Relaxed crystal structures

BaCl2 (P-62m), relaxed in r2SCAN+rVV10:
{"group": "P-62m", "cell": {"a": 8.051, "c": 4.615}, "sites": [["Ba", "1a", 0, 0, 0], ["Ba", "2d", "1/3", "2/3", 0.5], ["Cl", "3f", 0.4109, 0, 0], ["Cl", "3g", 0.744, 0, 0.5]]}

Ba2CaCl6 (P-62m), relaxed in r2SCAN+rVV10:
{"group": "P-62m", "cell": {"a": 7.971, "c": 4.285}, "sites": [["Ba", "2c", "1/3", "2/3", 0], ["Ca", "1b", 0, 0, 0.5], ["Cl", "3f", 0.2408, 0, 0], ["Cl", "3g", 0.5941, 0, 0.5]]}

Ba2MgCl6 (P-62m), relaxed in r2SCAN+rVV10:
{"group": "P-62m", "cell": {"a": 8.069, "c": 3.995}, "sites": [["Ba", "2c", "1/3", "2/3", 0], ["Mg", "1b", 0, 0, 0.5], ["Cl", "3f", 0.228, 0, 0], ["Cl", "3g", 0.5822, 0, 0.5]]}

Ba2CaI3Cl3 (P31m), relaxed in r2SCAN+rVV10:
{"group": "P31m", "cell": {"a": 8.209, "c": 5.169}, "sites": [["Ca", "1a", 0, 0, 0.11], ["Ba", "2b", "1/3", "2/3", 0.4401], ["I", "3c", 0.3868, 0, -0.0575], ["Cl", "3c", 0.7434, 0, 0.4448]]}

Ba2CaI3Br3 (P-62m), relaxed in r2SCAN+rVV10:
{"group": "P-62m", "cell": {"a": 8.597, "c": 4.812}, "sites": [["Ba", "2c", "1/3", "2/3", 0], ["Ca", "1b", 0, 0, 0.5], ["I", "3g", 0.4009, 0, 0.5], ["Br", "3f", 0.7586, 0, 0]]}

Ba2CaBr3Cl3 (P-62m), relaxed in r2SCAN+rVV10:
{"group": "P-62m", "cell": {"a": 8.328, "c": 4.306}, "sites": [["Ba", "2c", "1/3", "2/3", 0], ["Ca", "1b", 0, 0, 0.5], ["Cl", "3g", 0.4137, 0, 0.5], ["Br", "3f", 0.7564, 0, 0]]}

Ba2MgCl6 (I4/mmm), relaxed in r2SCAN+rVV10:
{"group": "I4/mmm", "cell": {"a": 4.924, "c": 19.243}, "sites": [["Ba", "4e", 0, 0, 0.3496], ["Mg", "2a", 0, 0, 0], ["Cl", "4c", 0, 0.5, 0], ["Cl", "4d", 0, 0.5, 0.25], ["Cl", "4e", 0, 0, 0.1243]]}

Ba2ZnCl6 (I4/mmm), relaxed in r2SCAN+rVV10:
{"group": "I4/mmm", "cell": {"a": 4.965, "c": 18.565}, "sites": [["Ba", "4e", 0, 0, 0.3532], ["Zn", "2a", 0, 0, 0], ["Cl", "4c", 0, 0.5, 0], ["Cl", "4d", 0, 0.5, 0.25], ["Cl", "4e", 0, 0, 0.1232]]}

Ba2ZnI2Cl4 (I4/mmm), relaxed in r2SCAN+rVV10:
{"group": "I4/mmm", "cell": {"a": 4.97, "c": 22.261}, "sites": [["Ba", "4e", 0, 0, 0.3368], ["Zn", "2a", 0, 0, 0], ["I", "4e", 0, 0, 0.1232], ["Cl", "4c", 0, 0.5, 0], ["Cl", "4d", 0, 0.5, 0.25]]}

Ba2ZnI2Cl4 (Fmm2), relaxed in r2SCAN+rVV10:
{"group": "Fmm2", "cell": {"a": 7.646, "b": 18.909, "c": 7.952}, "sites": [["Zn", "4a", 0, 0, 0.05], ["Ba", "8c", 0, 0.3663, 0.058], ["Cl", "8c", 0, 0.1117, 0.9668], ["Cl", "8d", 0.256, 0, 0.2116], ["I", "8b", 0.25, 0.25, 0.2822]]}

Ba2ZnBr2Cl4 (I4/mmm), relaxed in r2SCAN+rVV10:
{"group": "I4/mmm", "cell": {"a": 5.079, "c": 18.811}, "sites": [["Ba", "4e", 0, 0, 0.3602], ["Zn", "2a", 0, 0, 0], ["Br", "4d", 0, 0.5, 0.25], ["Cl", "4c", 0, 0.5, 0], ["Cl", "4e", 0, 0, 0.1196]]}

Ba2CdCl6 (P-62m), relaxed in r2SCAN+rVV10:
{"group": "P-62m", "cell": {"a": 8.065, "c": 4.082}, "sites": [["Ba", "2c", "1/3", "2/3", 0], ["Cd", "1b", 0, 0, 0.5], ["Cl", "3f", 0.233, 0, 0], ["Cl", "3g", 0.582, 0, 0.5]]}
